Relaxed structures: R-3m GaGeTe(0001) on Fm-3m SrO(100)

7 cells of GaGeTe(0001) on 8 of SrO(100), with [10-10] along [011]; the film is strained by +3.7% and +2.6% in the plane and −1.7% along its normal. The learned potential PET-MAD placed the film on the substrate, for up to three pairs of terminations. DFT then relaxed up to 6 Å on each side of the interface, with the rest of the substrate held and the rest of the film rigid, and the same atoms of each slab alone.

The interface (28 Ga, 28 Ge, 56 O, 56 Sr and 28 Te atoms), relaxed in r2SCAN+rVV10:
196
Lattice="-7.2816 0 0 -3.6408 -14.5632 0 0 0 51.84" pbc="T T F"
Sr -7.282 -10.922 6.686
Sr -3.641 -10.922 6.686
Sr -7.282 -7.282 6.686
Sr -3.641 -7.282 6.686
Sr -7.282 -3.641 6.686
Sr -3.641 -3.641 6.686
Sr -3.641 0 6.686
Sr 0 0 6.686
O -9.103 -12.747 6.756
O -5.462 -12.747 6.756
O -9.103 -9.106 6.756
O -5.462 -9.106 6.756
O -5.462 -5.466 6.756
O -1.821 -5.466 6.756
O -5.462 -1.825 6.756
O -1.821 -1.825 6.756
Sr -9.102 -12.741 9.236
Sr -5.461 -12.741 9.236
O -7.283 -10.921 9.237
O -3.642 -10.921 9.237
Sr -9.102 -9.1 9.236
Sr -5.461 -9.1 9.236
O -7.283 -7.28 9.237
O -3.642 -7.28 9.237
Sr -5.461 -5.46 9.236
Sr -1.82 -5.46 9.236
O -7.283 -3.639 9.237
O -3.642 -3.639 9.237
Sr -5.461 -1.819 9.236
Sr -1.82 -1.819 9.236
O -3.642 0.001 9.237
O -0.001 0.001 9.237
O -9.102 -12.743 11.817
O -5.461 -12.743 11.817
Sr -7.282 -10.922 11.817
Sr -3.641 -10.922 11.817
O -9.102 -9.102 11.817
O -5.461 -9.102 11.817
Sr -7.282 -7.282 11.817
Sr -3.641 -7.282 11.817
O -5.461 -5.461 11.817
O -1.82 -5.461 11.817
Sr -7.282 -3.641 11.817
Sr -3.641 -3.641 11.817
O -5.461 -1.82 11.817
O -1.82 -1.82 11.817
Sr -3.641 0 11.817
Sr 0 0 11.817
Sr -9.102 -12.743 14.392
Sr -5.461 -12.743 14.392
O -7.282 -10.922 14.392
O -3.641 -10.922 14.392
Sr -9.102 -9.102 14.392
Sr -5.461 -9.102 14.392
O -7.282 -7.282 14.392
O -3.641 -7.282 14.392
Sr -5.461 -5.461 14.392
Sr -1.82 -5.461 14.392
O -7.282 -3.641 14.392
O -3.641 -3.641 14.392
Sr -5.461 -1.82 14.392
Sr -1.82 -1.82 14.392
O -3.641 0 14.392
O 0 0 14.392
O -9.102 -12.743 16.966
O -5.461 -12.743 16.966
Sr -7.282 -10.922 16.966
Sr -3.641 -10.922 16.966
O -9.102 -9.102 16.966
O -5.461 -9.102 16.966
Sr -7.282 -7.282 16.966
Sr -3.641 -7.282 16.966
O -5.461 -5.461 16.966
O -1.82 -5.461 16.966
Sr -7.282 -3.641 16.966
Sr -3.641 -3.641 16.966
O -5.461 -1.82 16.966
O -1.82 -1.82 16.966
Sr -3.641 0 16.966
Sr 0 0 16.966
Sr -9.103 -12.743 19.538
Sr -5.457 -12.743 19.538
Sr -9.101 -9.102 19.539
Sr -5.458 -9.102 19.538
Sr -5.46 -5.461 19.539
Sr -1.818 -5.461 19.539
Sr -5.462 -1.82 19.538
Sr -1.816 -1.82 19.538
O -3.639 0 19.55
O -7.28 -10.922 19.552
O -3.638 -10.922 19.566
O -7.28 -7.282 19.558
O -3.639 -7.281 19.561
O -7.279 -3.641 19.565
O -3.639 -3.641 19.553
O -7.279 0 19.568
O -9.097 -12.743 22.023
O -5.457 -12.743 22.021
O -9.097 -9.102 22.023
O -5.457 -9.103 22.023
O -5.456 -5.461 22.024
O -1.816 -5.46 22.023
O -5.456 -1.82 22.023
O -1.816 -1.819 22.021
Sr -7.277 -10.926 22.077
Sr -3.638 -10.921 22.101
Sr -7.279 -7.286 22.088
Sr -3.638 -7.277 22.091
Sr -7.279 -3.643 22.099
Sr -3.637 -3.636 22.079
Sr -7.279 0 22.105
Sr -3.636 0.001 22.073
Te -3.599 -12.554 25.539
Te -7.239 -2.146 25.543
Te -7.229 -10.466 25.593
Te -3.595 -8.399 25.559
Te -7.234 -6.302 25.566
Te -3.589 -4.237 25.587
Te -3.587 -0.071 25.6
Ga -6.002 -12.547 26.773
Ga -9.656 -10.486 26.763
Ga -6.006 -8.372 26.77
Ga -2.368 -6.331 26.768
Ga -6.014 -4.214 26.764
Ga -2.361 -2.16 26.773
Ga -6.018 -0.067 26.761
Ge -6.012 -12.553 29.202
Ge -9.658 -10.472 29.197
Ge -6.014 -8.392 29.2
Ge -2.374 -6.311 29.2
Ge -6.016 -4.231 29.198
Ge -2.372 -2.15 29.202
Ge -6.018 -0.07 29.196
Ge -8.445 -12.552 29.945
Ge -4.805 -10.471 29.945
Ge -8.445 -8.391 29.945
Ge -4.805 -6.31 29.945
Ge -1.164 -4.23 29.945
Ge -4.805 -2.149 29.945
Ge -1.164 -0.069 29.945
Ga -8.442 -12.552 32.376
Ga -4.802 -10.472 32.376
Ga -8.442 -8.392 32.376
Ga -4.802 -6.311 32.376
Ga -1.161 -4.231 32.376
Ga -4.802 -2.15 32.376
Ga -1.161 -0.07 32.376
Te -3.584 -12.552 33.579
Te -7.225 -10.471 33.579
Te -3.584 -8.391 33.579
Te -7.225 -6.31 33.579
Te -3.584 -4.23 33.579
Te -7.225 -2.15 33.579
Te -3.584 -0.069 33.579
Te -8.461 -12.55 37.104
Te -4.82 -10.469 37.104
Te -8.461 -8.389 37.104
Te -4.82 -6.308 37.104
Te -1.179 -4.228 37.104
Te -4.82 -2.147 37.104
Te -1.179 -0.067 37.104
Ga -3.6 -12.55 38.306
Ga -7.241 -10.47 38.306
Ga -3.6 -8.39 38.306
Ga -7.241 -6.309 38.306
Ga -3.6 -4.229 38.306
Ga -7.241 -2.148 38.306
Ga -3.6 -0.068 38.306
Ge -3.596 -12.551 40.737
Ge -7.237 -10.471 40.737
Ge -3.596 -8.39 40.737
Ge -7.237 -6.31 40.737
Ge -3.596 -4.229 40.737
Ge -7.237 -2.149 40.737
Ge -3.596 -0.069 40.737
Ge -6.017 -12.552 41.493
Ge -9.658 -10.472 41.493
Ge -6.017 -8.391 41.493
Ge -2.376 -6.311 41.493
Ge -6.017 -4.23 41.493
Ge -2.376 -2.15 41.493
Ge -6.017 -0.069 41.493
Ga -6.008 -12.553 43.923
Ga -9.648 -10.473 43.923
Ga -6.008 -8.392 43.923
Ga -2.367 -6.312 43.923
Ga -6.008 -4.231 43.923
Ga -2.367 -2.151 43.923
Ga -6.008 -0.071 43.923
Te -8.429 -12.553 45.115
Te -4.788 -10.473 45.115
Te -8.429 -8.392 45.115
Te -4.788 -6.312 45.115
Te -1.147 -4.231 45.115
Te -4.788 -2.151 45.115
Te -1.147 -0.071 45.115

The strained slab of R-3m GaGeTe(0001) alone (28 Ga, 28 Ge and 28 Te atoms), relaxed in r2SCAN+rVV10:
84
Lattice="-7.2816 0 0 -3.6408 -14.5632 0 0 0 33.6" pbc="T T F"
Te -3.587 -12.553 7.032
Te -7.229 -10.473 7.031
Te -3.588 -8.392 7.031
Te -7.228 -6.312 7.031
Te -3.587 -4.232 7.031
Te -7.229 -2.151 7.031
Te -3.587 -0.069 7.031
Ga -6.012 -12.552 8.227
Ga -9.653 -10.472 8.227
Ga -6.012 -8.392 8.227
Ga -2.371 -6.312 8.227
Ga -6.012 -4.231 8.227
Ga -2.372 -2.151 8.227
Ga -6.012 -0.071 8.227
Ge -6 -12.554 10.659
Ge -9.641 -10.473 10.659
Ge -6 -8.393 10.659
Ge -2.36 -6.312 10.659
Ge -6 -4.232 10.659
Ge -2.36 -2.151 10.658
Ge -6 -0.071 10.659
Ge -8.431 -12.553 11.406
Ge -4.79 -10.473 11.406
Ge -8.431 -8.392 11.406
Ge -4.79 -6.312 11.406
Ge -1.149 -4.231 11.406
Ge -4.79 -2.151 11.406
Ge -1.149 -0.07 11.406
Ga -8.428 -12.554 13.837
Ga -4.787 -10.473 13.837
Ga -8.428 -8.393 13.837
Ga -4.787 -6.312 13.837
Ga -1.146 -4.232 13.837
Ga -4.787 -2.151 13.837
Ga -1.146 -0.071 13.837
Te -3.57 -12.553 15.04
Te -7.21 -10.473 15.04
Te -3.57 -8.392 15.04
Te -7.21 -6.312 15.04
Te -3.57 -4.231 15.04
Te -7.21 -2.151 15.04
Te -3.57 -0.07 15.04
Te -8.446 -12.551 18.564
Te -4.805 -10.47 18.564
Te -8.446 -8.39 18.564
Te -4.805 -6.31 18.564
Te -1.164 -4.229 18.564
Te -4.805 -2.149 18.564
Te -1.164 -0.068 18.564
Ga -3.585 -12.552 19.766
Ga -7.226 -10.471 19.766
Ga -3.585 -8.391 19.766
Ga -7.226 -6.311 19.766
Ga -3.585 -4.23 19.766
Ga -7.226 -2.15 19.766
Ga -3.585 -0.069 19.766
Ge -3.582 -12.553 22.198
Ge -7.222 -10.472 22.198
Ge -3.582 -8.392 22.198
Ge -7.222 -6.311 22.198
Ge -3.581 -4.231 22.198
Ge -7.222 -2.15 22.198
Ge -3.582 -0.07 22.198
Ge -6.002 -12.553 22.954
Ge -9.643 -10.473 22.954
Ge -6.002 -8.392 22.954
Ge -2.361 -6.312 22.954
Ge -6.002 -4.231 22.954
Ge -2.361 -2.151 22.954
Ge -6.002 -0.071 22.954
Ga -5.993 -12.555 25.384
Ga -9.634 -10.474 25.384
Ga -5.993 -8.394 25.384
Ga -2.352 -6.313 25.384
Ga -5.993 -4.233 25.384
Ga -2.352 -2.152 25.384
Ga -5.993 -0.072 25.384
Te -8.414 -12.555 26.576
Te -4.773 -10.474 26.576
Te -8.414 -8.394 26.576
Te -4.773 -6.313 26.576
Te -1.132 -4.233 26.576
Te -4.773 -2.152 26.576
Te -1.133 -0.072 26.576
